Relaxed structures: Pmmn Cu3Al(100) on Im-3m W(110)

3 cells of Cu3Al(100) on 10 of W(110), with [01-1] along [3-31]; the film is strained by +1.4% and +1.2% in the plane and −0.5% along its normal. The learned potential PET-MAD placed the film on the substrate, for up to three pairs of terminations. DFT then relaxed up to 6 Å on each side of the interface, with the rest of the substrate held and the rest of the film rigid, and the same atoms of each slab alone.

The strained slab of Pmmn Cu3Al(100) alone (18 Al and 54 Cu atoms), relaxed in r2SCAN+rVV10:
72
Lattice="-4.5594 5.1584 0 -9.1188 -5.1584 0 0 0 24" pbc="T T F"
Al -6.554 -3.34 6.752
Cu -11.124 -0.758 6.847
Cu -6.567 -0.758 6.847
Cu -2.006 -0.758 6.846
Al -6.553 1.818 6.752
Al -1.994 1.818 6.752
Cu -8.846 -4.628 6.858
Cu -8.851 -2.049 6.858
Cu -4.292 -2.049 6.859
Cu -8.846 0.531 6.857
Cu -4.287 0.531 6.858
Cu -4.292 3.11 6.858
Cu -9.662 -3.343 8.918
Cu -7.379 -2.063 8.892
Al -9.655 -0.763 8.897
Al -5.096 -0.763 8.897
Cu -11.938 0.539 8.893
Cu -7.379 0.539 8.893
Cu -2.82 0.539 8.892
Cu -9.662 1.815 8.918
Cu -5.103 1.816 8.918
Cu -7.379 3.095 8.891
Cu -2.819 3.095 8.891
Al -5.096 4.395 8.897
Cu -8.847 -4.647 10.96
Al -6.574 -3.354 10.965
Cu -8.85 -2.06 10.959
Cu -4.291 -2.059 10.959
Cu -11.144 -0.776 10.958
Cu -6.585 -0.776 10.958
Cu -2.025 -0.776 10.958
Cu -8.847 0.511 10.96
Cu -4.287 0.511 10.96
Al -6.574 1.804 10.965
Al -2.015 1.804 10.965
Cu -4.291 3.099 10.959
Cu -9.646 -3.35 13.028
Cu -7.372 -2.063 13.029
Al -9.64 -0.77 13.031
Al -5.081 -0.77 13.031
Cu -11.932 0.521 13.029
Cu -7.372 0.521 13.029
Cu -2.813 0.521 13.029
Cu -9.646 1.809 13.028
Cu -5.087 1.809 13.028
Cu -7.372 3.095 13.029
Cu -2.813 3.095 13.029
Al -5.081 4.389 13.031
Cu -8.868 -4.646 15.085
Al -6.591 -3.348 15.095
Cu -8.865 -2.05 15.085
Cu -4.306 -2.05 15.085
Cu -11.143 -0.771 15.077
Cu -6.583 -0.771 15.077
Cu -2.024 -0.771 15.077
Cu -8.868 0.512 15.085
Cu -4.309 0.512 15.085
Al -6.591 1.81 15.095
Al -2.031 1.81 15.095
Cu -4.306 3.108 15.085
Cu -9.649 -3.349 17.135
Cu -7.366 -2.058 17.139
Cu -11.927 0.516 17.138
Cu -7.368 0.516 17.138
Cu -2.809 0.516 17.138
Cu -9.649 1.809 17.135
Cu -5.09 1.809 17.135
Cu -7.366 3.1 17.139
Cu -2.807 3.1 17.139
Al -9.651 -0.77 17.225
Al -5.092 -0.77 17.225
Al -5.092 4.388 17.225
